Relaxed structures from a DFT study of these cases:
- an O vacancy with added N near the interface of amorphous HfO2 on monolayer WSe2
- an O vacancy near the interface of amorphous HfO2 on monolayer WSe2

They can include metastable forms and reference structures, such as a clean host or a free molecule. Learned potentials proposed many of the starting structures, and made any amorphous part.

A periodic cell (H8Hf50NO103Se32W16, net moment 1 μB), relaxed in r2SCAN+rVV10:
210
Lattice="13.1978 0 0 0 11.4296 0 0 0 20.1295" pbc="T T T"
Se 2.104 0.684 1.629
Se 5.396 0.708 1.638
Se 8.722 0.696 1.563
Se 12.028 0.692 1.601
Se 0.46 3.54 1.595
Se 3.736 3.513 1.623
Se 7.051 3.538 1.571
Se 10.389 3.541 1.58
Se 2.105 6.416 1.604
Se 5.37 6.406 1.593
Se 8.713 6.427 1.553
Se 12.028 6.385 1.58
Se 0.469 9.27 1.597
Se 3.735 9.303 1.625
Se 7.079 9.293 1.579
Se 10.382 9.275 1.575
W 8.727 2.597 3.235
W 7.073 5.453 3.217
W 10.354 5.463 3.232
W 5.412 8.349 3.233
W 8.726 8.321 3.233
W 12.02 8.286 3.24
W 10.356 11.183 3.25
W 2.082 2.586 3.291
W 5.415 2.628 3.284
W 12.012 2.589 3.272
W 3.727 5.429 3.261
W 0.463 5.454 3.261
W 2.101 8.32 3.281
W 0.47 11.168 3.294
W 3.748 11.17 3.31
W 7.09 11.183 3.26
Se 5.444 0.716 4.949
Se 8.73 0.711 4.93
Se 11.996 0.691 4.945
Se 3.737 3.546 4.945
Se 0.44 3.561 4.949
Se 7.099 3.575 4.906
Se 10.351 3.566 4.917
Se 2.089 6.409 4.926
Se 5.409 6.416 4.853
Se 8.707 6.415 4.899
Se 11.995 6.398 4.926
Se 0.444 9.249 4.946
Se 7.077 9.268 4.914
Se 10.377 9.258 4.896
Se 2.097 0.689 4.983
Se 3.773 9.252 4.954
H 6.013 6.444 7.021
O 5.415 3.394 7.265
H 2.795 5.577 7.266
H 0.208 0.322 7.62
H 10.234 10.41 7.649
O 3.529 6.039 7.69
O 0.813 2.07 7.797
O 9.462 9.857 7.839
O 13.128 10.826 7.754
O 10.855 2.456 7.89
O 6.262 6.146 7.91
Hf 5.947 1.647 8.133
O 2.611 9.396 8.148
O 3.882 0.959 8.231
N 7.94 1.241 8.356
O 12.936 4.981 8.505
O 0.945 7.588 8.56
Hf 12.517 3.085 8.715
Hf 4.976 4.602 8.753
O 5.887 11.042 8.788
O 10.47 6.415 8.88
O 11.87 8.591 8.886
O 7.761 8.711 8.985
Hf 2.308 1.906 9.063
Hf 2.925 7.506 9.068
Hf 0.563 9.593 9.12
O 3.101 3.844 9.175
Hf 9.91 8.306 9.237
O 4.82 8.588 9.179
Hf 3.931 10.497 9.211
Hf 7.884 10.79 9.19
Hf 9.659 1.957 9.389
Hf 12.549 6.665 9.484
O 8.649 3.772 9.561
Hf 6.418 7.375 9.554
O 5.717 2.842 9.721
O 1.991 11.427 9.807
O 9.732 11.282 9.956
O 4.372 6.337 10.091
O 11.7 1.387 10.322
O 0.763 2.888 10.284
O 6.46 5.303 10.321
O 11.231 3.743 10.433
Hf 9.76 5.212 10.513
O 1.857 6.219 10.602
O 2.213 9.043 10.601
O 8.663 7.12 10.7
O 12.963 10.53 10.935
Hf 7.225 3.323 11.039
O 3.115 2.121 11.11
Hf 2.229 4.264 11.052
O 13.102 7.938 11.131
O 10.374 9.003 11.142
O 8.56 1.729 11.285
O 11.381 6.19 11.299
O 7.413 10.396 11.311
O 4.304 10.733 11.266
Hf 11.087 11.151 11.412
O 6.259 7.839 11.588
Hf 12.505 2.68 11.832
Hf 1.575 11.017 11.815
Hf 5.192 5.99 11.951
O 8.721 4.469 12.097
Hf 1.694 7.712 12.09
Hf 8.432 8.693 12.092
O 6.255 1.818 12.154
Hf 4.365 1.22 12.323
O 3.69 4.706 12.332
O 0.748 4.29 12.393
O 3.735 7.786 12.535
Hf 11.67 7.666 12.633
Hf 5.168 9.318 12.584
O 0.717 1.264 12.671
O 6.189 4.318 12.677
Hf 7.737 0.534 12.85
O 11.246 1.261 12.833
O 9.445 10.685 12.918
O 1.305 9.49 13.139
O 2.93 0.138 13.298
O 11.7 3.743 13.406
O 5.674 11.223 13.449
O 9.727 8.091 13.536
O 0.416 7.059 13.566
O 7.082 8.954 13.649
O 11.884 9.524 13.657
O 8.5 2.262 13.86
O 3.729 2.444 13.932
Hf 7.863 4.247 13.943
O 11.403 6.223 14.132
O 5.233 6.329 14.058
O 7.98 6.273 14.083
Hf 13.162 5.054 14.162
Hf 10.48 2.412 14.307
Hf 1.886 1.544 14.42
Hf 4.359 4.303 14.413
O 2.755 5.524 14.626
O 4.767 9.013 14.62
O 0.689 3.139 14.836
Hf 10.206 10.056 14.812
Hf 0.331 9.434 15.012
O 7.751 11.319 15.005
Hf 6.628 7.556 15.075
O 6.301 3.994 15.17
O 9.591 4.29 15.181
Hf 9.737 6.511 15.182
Hf 3.49 7.259 15.239
O 10.177 0.682 15.385
Hf 5.72 10.761 15.423
O 1.242 11.245 15.4
O 1.994 8.531 15.752
O 10.165 8.353 15.959
O 11.938 10.346 16.006
O 11.51 2.613 16.132
O 13.123 5.197 16.189
O 7.934 6.843 16.442
O 5.191 7.1 16.403
O 6.118 1.145 16.541
O 2.293 2.076 16.451
O 4.258 3.919 16.511
O 6.703 9.347 16.517
O 4.058 11.08 16.72
Hf 8.339 0.777 16.827
O 8.164 2.854 16.904
Hf 0.26 3.213 16.895
O 12.829 8.017 16.903
Hf 6.24 3.404 17.106
O 10.194 5.851 17.139
O 2.954 6.588 17.094
Hf 11.415 0.577 17.18
O 9.621 10.576 17.186
Hf 10.111 3.719 17.309
Hf 1.989 0.134 17.352
O 0.115 1.181 17.589
Hf 1.669 7.998 17.824
Hf 10.847 8.887 17.807
O 9.99 1.683 18.03
Hf 12.367 6.116 17.962
Hf 3.24 3.088 18.058
O 6.455 5.141 18.095
O 11.914 4.092 18.218
Hf 4.745 6.499 18.23
Hf 5.122 0.472 18.314
Hf 8.182 6.431 18.319
O 1.408 9.953 18.284
O 7.327 0.054 18.449
O 1.453 3.76 18.363
Hf 7.132 9.44 18.462
O 8.888 8.357 18.616
O 3.148 1.095 18.745
O 5.256 2.531 18.653
O 11.788 10.529 18.716
O 0.816 6.614 18.915
O 6.471 7.522 18.892
O 3.602 8.095 18.949
H 12.746 10.402 18.874
O 9.008 4.573 18.972
O 11.273 7.404 19.006
O 3.663 4.953 19.133
H 4.118 8.926 19.14
O 5.312 10.093 19.134
H 2.733 5.256 19.196
H 8.447 3.981 19.49

A periodic cell (H8Hf50NO103Se32W16, charge -1), relaxed in r2SCAN+rVV10:
210
Lattice="13.1978 0 0 0 11.4296 0 0 0 20.1295" pbc="T T T"
Se 8.661 0.664 1.54
Se 6.975 3.513 1.527
Se 10.324 3.512 1.545
Se 8.647 6.404 1.524
Se 2.015 0.654 1.619
Se 5.316 0.685 1.596
Se 11.957 0.669 1.589
Se 0.386 3.516 1.582
Se 3.649 3.488 1.601
Se 2.018 6.389 1.593
Se 5.286 6.382 1.55
Se 11.959 6.376 1.567
Se 0.387 9.242 1.591
Se 3.645 9.28 1.606
Se 7.007 9.267 1.555
Se 10.314 9.251 1.563
W 5.338 2.594 3.244
W 8.651 2.577 3.192
W 0.373 5.422 3.25
W 3.655 5.414 3.232
W 6.989 5.432 3.171
W 10.294 5.425 3.199
W 5.328 8.313 3.198
W 8.65 8.302 3.208
W 11.937 8.277 3.243
W 7.01 11.166 3.222
W 10.295 11.151 3.236
W 2.013 2.557 3.276
W 11.935 2.571 3.253
W 2.03 8.292 3.266
W 0.379 11.134 3.284
W 3.678 11.154 3.284
Se 5.336 6.388 4.819
Se 8.63 6.377 4.841
Se 5.374 0.696 4.922
Se 8.65 0.692 4.889
Se 11.92 0.673 4.933
Se 0.364 3.532 4.933
Se 3.669 3.523 4.914
Se 10.267 3.539 4.884
Se 7.025 3.552 4.852
Se 2.016 6.375 4.907
Se 11.912 6.371 4.911
Se 0.374 9.221 4.94
Se 3.704 9.23 4.925
Se 6.991 9.246 4.872
Se 10.282 9.239 4.904
Se 2.025 0.658 4.96
H 5.744 6.694 7.037
O 5.443 3.414 7.253
H 2.715 5.596 7.329
H 8.509 6.96 7.343
H 0.333 0.346 7.579
O 3.486 6.056 7.69
O 0.097 10.842 7.731
O 0.903 2.076 7.778
O 10.991 2.595 7.773
O 6.081 6.324 7.865
O 8.405 7.67 7.991
Hf 5.961 1.68 8.106
O 3.956 0.908 8.243
O 2.809 9.356 8.166
N 7.954 1.292 8.356
O 13.158 5.068 8.43
Hf 12.674 3.208 8.648
O 1.03 7.67 8.554
Hf 4.995 4.681 8.699
O 11.929 8.618 8.915
O 10.684 6.372 9.021
O 5.942 11.122 9.032
Hf 2.377 1.881 9.063
Hf 9.8 1.936 9.145
O 3.16 3.78 9.113
Hf 2.982 7.506 9.114
Hf 0.622 9.637 9.143
Hf 10.001 8.248 9.325
O 4.972 8.483 9.347
Hf 4.008 10.471 9.299
Hf 6.813 7.472 9.462
O 8.85 3.708 9.61
Hf 12.735 6.67 9.563
O 5.803 2.924 9.709
O 9.881 11.124 9.663
O 8.086 9.158 9.829
Hf 7.801 11.21 9.816
O 2.055 11.394 9.81
O 6.494 5.497 10.143
O 11.651 1.421 10.249
O 0.866 2.912 10.248
O 4.041 5.978 10.229
O 11.505 3.831 10.376
Hf 9.964 5.173 10.608
O 1.619 6.245 10.613
O 2.268 9.045 10.604
O 8.815 7.016 10.744
O 13.012 10.628 10.936
Hf 7.339 3.254 10.983
Hf 2.378 4.364 10.986
O 8.412 1.385 11.093
O 3.188 2.082 11.108
O 13.133 8.069 11.177
O 10.481 8.989 11.229
Hf 11.112 11.165 11.307
O 11.553 6.158 11.416
O 4.253 10.751 11.376
O 6.383 7.817 11.578
O 7.062 10.455 11.691
Hf 12.618 2.698 11.795
Hf 1.667 11.041 11.845
Hf 5.241 6.03 11.87
O 8.89 4.295 12.11
Hf 1.72 7.761 12.123
Hf 8.44 8.736 12.055
O 6.294 1.876 12.262
Hf 4.384 1.274 12.419
O 0.887 4.265 12.386
O 3.774 4.641 12.395
O 6.372 4.416 12.464
O 3.811 7.788 12.451
Hf 5.274 9.357 12.578
O 0.757 1.274 12.679
O 11.257 1.275 12.738
Hf 11.701 7.71 12.66
O 9.38 10.675 12.878
Hf 7.643 0.497 13.096
O 1.351 9.521 13.161
O 2.938 0.172 13.372
O 11.794 3.735 13.369
O 9.737 8.072 13.521
O 0.45 7.126 13.61
O 5.606 11.285 13.613
O 7.144 8.921 13.705
O 11.906 9.555 13.703
O 8.547 2.235 13.805
Hf 7.849 4.214 13.898
O 3.698 2.465 13.998
O 5.229 6.28 14.041
Hf 0.053 5.072 14.132
O 7.987 6.218 14.066
Hf 10.53 2.409 14.244
O 11.455 6.227 14.161
Hf 4.256 4.355 14.431
Hf 1.873 1.542 14.466
O 2.656 5.599 14.589
O 4.79 8.988 14.612
Hf 10.212 10.04 14.786
O 0.714 3.159 14.854
O 6.228 3.873 15.05
O 9.606 4.266 15.133
Hf 9.755 6.5 15.141
Hf 6.632 7.51 15.056
Hf 0.33 9.413 15.067
O 7.719 11.317 15.101
Hf 3.486 7.294 15.243
O 10.224 0.663 15.307
Hf 5.636 10.718 15.541
O 1.206 11.252 15.454
O 2.061 8.605 15.78
O 10.155 8.352 15.948
O 11.515 2.605 16.1
O 11.917 10.305 16.065
O 13.155 5.204 16.166
O 7.943 6.832 16.418
O 5.184 7.09 16.387
O 2.292 2.083 16.491
O 4.218 3.991 16.536
O 6.074 1.136 16.607
O 6.673 9.327 16.581
O 12.896 8.022 16.83
O 4.016 11.068 16.797
Hf 8.311 0.781 16.907
O 8.132 2.866 16.858
Hf 0.247 3.234 16.901
Hf 6.196 3.39 17.045
Hf 11.403 0.59 17.144
O 10.201 5.846 17.094
O 2.945 6.587 17.074
Hf 10.097 3.732 17.248
O 9.604 10.609 17.173
Hf 1.947 0.151 17.41
O 0.089 1.198 17.612
Hf 1.685 8.011 17.832
Hf 10.815 8.925 17.788
Hf 12.371 6.134 17.906
O 9.965 1.697 17.99
O 6.452 5.131 18.03
Hf 3.217 3.114 18.092
O 11.899 4.109 18.171
Hf 4.741 6.473 18.212
Hf 8.173 6.429 18.299
O 1.396 9.955 18.323
Hf 5.092 0.496 18.395
O 1.425 3.774 18.382
O 7.309 0.057 18.51
Hf 7.096 9.428 18.525
O 5.24 2.571 18.642
O 8.874 8.364 18.591
O 11.725 10.569 18.728
O 3.126 1.123 18.791
O 9.005 4.572 18.919
O 0.805 6.621 18.885
O 11.283 7.431 18.938
O 6.462 7.495 18.887
O 3.615 8.085 18.922
H 12.666 10.449 18.956
O 3.633 4.975 19.143
H 4.122 8.915 19.143
H 2.711 5.29 19.233
O 5.274 10.09 19.152
H 8.464 3.98 19.459

A periodic cell (H8Hf50NO103Se32W16, charge +1), relaxed in r2SCAN+rVV10:
210
Lattice="13.1978 0 0 0 11.4296 0 0 0 20.1295" pbc="T T T"
Se 6.971 3.492 1.544
Se 8.63 6.382 1.547
Se 2.013 0.636 1.625
Se 8.643 0.642 1.555
Se 11.942 0.639 1.602
Se 5.308 0.66 1.623
Se 0.369 3.494 1.588
Se 3.648 3.463 1.608
Se 10.308 3.492 1.568
Se 2.017 6.372 1.598
Se 5.279 6.361 1.576
Se 11.944 6.351 1.573
Se 0.369 9.223 1.599
Se 3.642 9.248 1.617
Se 7 9.246 1.571
Se 10.299 9.232 1.589
W 8.641 2.544 3.218
W 3.639 5.37 3.246
W 6.973 5.404 3.195
W 10.277 5.418 3.217
W 5.332 8.303 3.216
W 8.636 8.274 3.232
W 6.996 11.136 3.243
W 1.988 2.546 3.282
W 11.927 2.535 3.264
W 5.339 2.587 3.264
W 0.383 5.412 3.253
W 11.929 8.235 3.254
W 1.997 8.274 3.277
W 0.388 11.119 3.296
W 3.665 11.113 3.296
W 10.271 11.145 3.26
Se 5.316 6.363 4.83
Se 11.918 0.648 4.95
Se 5.358 0.672 4.929
Se 8.631 0.668 4.918
Se 0.352 3.515 4.938
Se 3.662 3.494 4.932
Se 7.015 3.53 4.879
Se 10.264 3.519 4.898
Se 11.911 6.342 4.925
Se 2.008 6.357 4.922
Se 8.616 6.353 4.867
Se 3.686 9.198 4.938
Se 6.985 9.224 4.904
Se 10.277 9.215 4.913
Se 2.02 0.645 4.969
Se 0.357 9.203 4.953
H 5.675 6.785 7.084
O 5.442 3.45 7.23
H 2.681 5.569 7.437
H 8.523 6.933 7.384
H 0.367 0.374 7.56
O 0.935 2.106 7.744
O 3.474 6.07 7.677
O 0.142 10.86 7.663
O 11.023 2.558 7.769
O 6.066 6.366 7.86
O 8.412 7.681 7.985
Hf 5.959 1.726 8.107
O 2.837 9.38 8.144
O 3.977 0.942 8.22
N 7.988 1.374 8.368
O 13.147 5.09 8.42
O 1.041 7.699 8.534
Hf 12.701 3.224 8.625
Hf 4.993 4.719 8.702
O 11.939 8.657 8.898
O 10.694 6.406 9.016
O 5.982 11.151 8.98
Hf 2.393 1.9 9.058
O 3.164 3.806 9.104
Hf 2.991 7.536 9.119
Hf 0.639 9.669 9.111
Hf 9.892 1.997 9.236
Hf 10.009 8.279 9.316
O 4.988 8.517 9.339
Hf 4.044 10.492 9.274
Hf 12.742 6.707 9.55
Hf 6.826 7.492 9.469
O 8.821 3.747 9.585
O 5.796 2.945 9.696
O 9.893 11.153 9.685
O 8.097 9.186 9.818
Hf 7.823 11.237 9.828
O 2.073 11.407 9.777
O 6.499 5.505 10.135
O 0.858 2.935 10.227
O 4.057 6.01 10.214
O 11.711 1.376 10.264
O 11.403 3.737 10.317
Hf 9.951 5.194 10.592
O 1.629 6.26 10.593
O 2.265 9.052 10.588
O 8.809 7.034 10.729
O 13.049 10.61 10.917
Hf 7.334 3.299 10.98
Hf 2.372 4.379 10.986
O 8.419 1.433 11.07
O 3.187 2.099 11.093
O 13.126 8.058 11.178
O 10.491 8.982 11.222
Hf 11.149 11.135 11.326
O 11.579 6.112 11.397
O 4.252 10.772 11.351
O 6.387 7.837 11.569
O 7.067 10.486 11.673
Hf 12.627 2.682 11.793
Hf 1.699 11.042 11.819
Hf 5.237 6.052 11.872
O 8.882 4.32 12.098
Hf 1.716 7.764 12.117
Hf 8.443 8.751 12.055
O 6.3 1.896 12.25
Hf 4.39 1.298 12.411
O 0.884 4.266 12.378
O 3.768 4.666 12.388
O 3.813 7.803 12.431
O 6.364 4.438 12.469
Hf 5.267 9.372 12.567
O 0.766 1.276 12.655
O 11.267 1.258 12.744
Hf 11.696 7.685 12.652
O 9.376 10.675 12.871
Hf 7.644 0.513 13.097
O 1.366 9.53 13.149
O 2.949 0.183 13.358
O 11.795 3.725 13.357
O 9.736 8.069 13.514
O 0.448 7.13 13.607
O 5.604 11.301 13.597
O 7.136 8.936 13.694
O 11.907 9.552 13.667
O 8.557 2.245 13.791
Hf 7.851 4.222 13.898
O 3.696 2.482 13.986
O 5.221 6.297 14.038
Hf 0.051 5.069 14.135
O 7.985 6.224 14.067
Hf 10.535 2.405 14.245
O 11.451 6.215 14.153
Hf 4.259 4.369 14.428
Hf 1.877 1.547 14.455
O 2.656 5.608 14.592
O 4.778 9 14.6
Hf 10.225 10.035 14.776
O 0.711 3.159 14.854
O 6.231 3.877 15.049
Hf 6.626 7.521 15.045
Hf 0.34 9.427 15.033
O 9.605 4.266 15.137
Hf 9.753 6.499 15.141
O 7.708 11.327 15.094
Hf 3.476 7.303 15.25
O 10.209 0.66 15.315
O 1.219 11.253 15.441
Hf 5.631 10.728 15.523
O 2.035 8.6 15.793
O 10.163 8.351 15.942
O 11.931 10.311 16.034
O 11.515 2.6 16.103
O 13.146 5.204 16.174
O 7.938 6.846 16.412
O 5.179 7.1 16.385
O 2.299 2.078 16.485
O 4.221 4.002 16.537
O 6.071 1.139 16.605
O 6.663 9.331 16.566
O 4.02 11.057 16.8
Hf 8.321 0.774 16.902
O 8.136 2.86 16.87
Hf 0.244 3.232 16.903
O 12.865 8.018 16.878
Hf 6.196 3.379 17.038
Hf 11.406 0.579 17.142
O 10.19 5.849 17.107
O 2.938 6.593 17.084
O 9.617 10.596 17.182
Hf 10.097 3.725 17.25
Hf 1.947 0.146 17.404
O 0.094 1.191 17.608
Hf 1.671 8.01 17.845
Hf 10.827 8.905 17.788
Hf 12.366 6.129 17.925
O 9.972 1.689 17.996
O 6.456 5.124 18.029
Hf 3.218 3.107 18.08
O 11.896 4.103 18.183
Hf 4.74 6.463 18.201
Hf 8.175 6.42 18.28
O 1.398 9.957 18.344
Hf 5.093 0.488 18.383
O 1.426 3.762 18.391
O 7.311 0.044 18.503
Hf 7.094 9.416 18.497
O 5.239 2.561 18.647
O 8.868 8.357 18.604
O 11.755 10.545 18.718
O 3.125 1.115 18.793
O 9.002 4.565 18.936
O 0.8 6.618 18.918
O 6.456 7.486 18.897
O 3.613 8.068 18.95
H 12.709 10.417 18.891
O 11.27 7.416 18.977
H 4.125 8.9 19.15
O 3.631 4.968 19.159
H 2.704 5.28 19.209
O 5.287 10.093 19.19
H 8.414 3.96 19.407

A periodic cell (H8Hf50NO103Se32W16, charge +1), relaxed in r2SCAN+rVV10:
210
Lattice="13.1978 0 0 0 11.4296 0 0 0 20.1295" pbc="T T T"
Se 8.633 0.642 1.524
Se 6.945 3.493 1.513
Se 10.296 3.489 1.538
Se 5.255 6.355 1.539
Se 8.62 6.376 1.511
Se 6.978 9.243 1.539
Se 1.979 0.631 1.606
Se 11.925 0.646 1.575
Se 5.285 0.665 1.577
Se 0.352 3.495 1.578
Se 3.613 3.466 1.589
Se 11.937 6.343 1.578
Se 1.99 6.363 1.601
Se 0.355 9.216 1.582
Se 10.288 9.227 1.552
Se 3.611 9.257 1.593
W 11.903 2.545 3.245
W 5.307 2.572 3.226
W 8.62 2.552 3.177
W 3.631 5.39 3.227
W 6.958 5.411 3.16
W 10.262 5.399 3.196
W 5.298 8.288 3.18
W 8.622 8.278 3.192
W 11.907 8.255 3.238
W 6.979 11.146 3.202
W 10.263 11.127 3.223
W 1.977 2.531 3.265
W 0.345 5.393 3.256
W 2 8.273 3.258
W 0.345 11.11 3.271
W 3.647 11.134 3.266
Se 6.996 3.527 4.833
Se 5.312 6.37 4.811
Se 8.597 6.358 4.831
Se 1.995 0.631 4.944
Se 11.885 0.645 4.92
Se 5.346 0.675 4.906
Se 8.614 0.668 4.869
Se 0.33 3.5 4.93
Se 3.634 3.494 4.895
Se 10.232 3.509 4.876
Se 11.879 6.349 4.907
Se 1.99 6.356 4.899
Se 0.343 9.201 4.932
Se 3.679 9.211 4.901
Se 6.961 9.226 4.852
Se 10.247 9.219 4.893
H 2.837 5.68 7.041
H 5.774 6.736 7.018
O 5.36 3.49 7.235
H 8.458 7.011 7.28
H 0.311 0.33 7.533
O 3.466 6.017 7.694
O 0.95 2.11 7.789
O 11.115 2.475 7.817
O 0.038 10.857 7.765
O 6.061 6.386 7.876
O 8.816 0.285 8.046
Hf 5.854 1.752 8.019
O 8.406 7.67 7.988
O 3.178 9.295 7.964
N 7.924 1.46 8.12
O 3.973 0.933 8.189
O 0.001 5.123 8.455
O 1.045 7.813 8.516
Hf 12.752 3.263 8.603
Hf 4.972 4.74 8.701
O 11.875 8.639 8.906
O 10.74 6.29 9.027
Hf 3.009 7.589 8.981
O 5.985 11.206 9.03
Hf 2.413 1.881 9.064
Hf 9.764 1.944 9.087
O 3.22 3.744 9.243
Hf 0.494 9.716 9.239
Hf 9.993 8.133 9.313
Hf 4.058 10.461 9.263
Hf 12.786 6.745 9.527
Hf 6.838 7.484 9.471
O 5.094 8.533 9.471
O 8.831 3.778 9.565
O 5.813 2.92 9.668
O 2.073 11.35 9.659
Hf 7.782 11.226 9.809
O 8.203 9.189 9.861
O 10.286 0.17 10.114
O 6.435 5.508 10.128
O 3.969 6.038 10.217
O 0.878 2.971 10.258
O 11.425 3.328 10.364
O 2.331 9.07 10.437
Hf 10.025 5.091 10.613
O 1.53 6.331 10.617
O 8.861 6.924 10.736
O 8.237 1.459 10.917
O 13.081 10.907 10.936
Hf 7.308 3.352 10.954
Hf 2.371 4.536 10.959
O 3.094 1.76 11.133
O 13.112 8.225 11.12
O 10.474 8.927 11.229
O 11.706 6.049 11.365
O 4.255 10.739 11.385
O 6.457 7.794 11.617
O 7.103 10.451 11.689
Hf 11.194 10.955 11.694
Hf 1.831 11.315 11.756
Hf 12.803 2.858 11.943
Hf 5.21 6.072 11.869
Hf 1.748 7.911 12.032
O 8.941 4.274 12.106
Hf 8.45 8.698 12.084
O 6.346 1.985 12.368
O 0.959 4.37 12.439
O 6.41 4.514 12.448
O 3.779 4.643 12.37
O 3.812 7.826 12.401
Hf 4.466 1.292 12.477
O 11.349 1.4 12.557
Hf 11.714 7.657 12.639
Hf 5.295 9.361 12.566
O 0.837 1.402 12.745
O 9.377 10.643 12.924
O 1.434 9.712 12.997
Hf 7.659 0.504 13.125
O 3.019 0.237 13.429
O 11.92 3.8 13.475
O 9.778 8.027 13.523
O 11.888 9.649 13.489
O 0.481 7.311 13.569
O 5.646 11.293 13.601
O 7.157 8.91 13.742
O 8.622 2.206 13.769
Hf 7.846 4.173 13.895
O 3.769 2.532 13.997
O 5.182 6.302 14.033
O 7.998 6.176 14.097
Hf 10.596 2.43 14.208
O 11.544 6.255 14.182
Hf 0.205 5.192 14.281
Hf 1.973 1.621 14.534
Hf 4.241 4.421 14.477
O 2.565 5.66 14.561
O 4.738 9.016 14.588
Hf 0.433 9.573 14.805
Hf 10.203 9.982 14.85
O 0.825 3.256 14.926
O 6.213 3.884 15.042
O 10.45 0.61 15.11
O 9.625 4.22 15.095
Hf 6.638 7.488 15.086
O 7.753 11.332 15.102
Hf 9.788 6.437 15.157
Hf 3.423 7.351 15.257
O 1.273 11.302 15.408
Hf 5.627 10.705 15.553
O 1.882 8.572 15.761
O 12.029 10.204 15.935
O 10.206 8.268 15.97
O 11.53 2.594 16.076
O 13.143 5.232 16.287
O 7.96 6.825 16.433
O 5.137 7.093 16.371
O 2.367 2.062 16.523
O 6.068 1.087 16.628
O 4.201 4.042 16.554
O 6.643 9.314 16.586
O 8.118 2.812 16.847
O 4.007 11.031 16.798
Hf 11.448 0.516 17.02
Hf 8.298 0.723 16.958
Hf 0.223 3.226 16.956
Hf 6.193 3.389 17.046
O 9.685 10.56 16.96
O 10.193 5.755 17.081
O 2.879 6.618 17.052
Hf 10.078 3.667 17.242
O 12.717 7.904 17.186
Hf 1.966 0.112 17.424
O 0.109 1.152 17.549
Hf 10.839 8.789 17.838
O 9.983 1.587 17.898
Hf 1.561 7.957 17.879
O 6.457 5.12 18.003
Hf 3.216 3.105 18.131
Hf 12.313 6.045 18.133
O 11.86 3.991 18.216
Hf 4.706 6.453 18.202
Hf 8.198 6.412 18.324
O 1.394 9.919 18.326
Hf 5.076 0.478 18.418
O 1.403 3.703 18.44
O 7.333 11.42 18.534
O 5.234 2.563 18.63
O 8.822 8.392 18.558
Hf 7.016 9.368 18.568
O 11.713 10.508 18.637
O 3.124 1.091 18.806
O 8.985 4.517 18.903
O 6.433 7.439 18.893
O 3.559 8.03 18.928
H 12.644 10.418 18.913
O 0.808 6.538 19.012
O 3.593 4.98 19.137
O 11.032 7.242 19.054
H 4.027 8.865 19.18
O 5.216 10.077 19.16
H 2.677 5.301 19.275
H 8.451 3.95 19.478
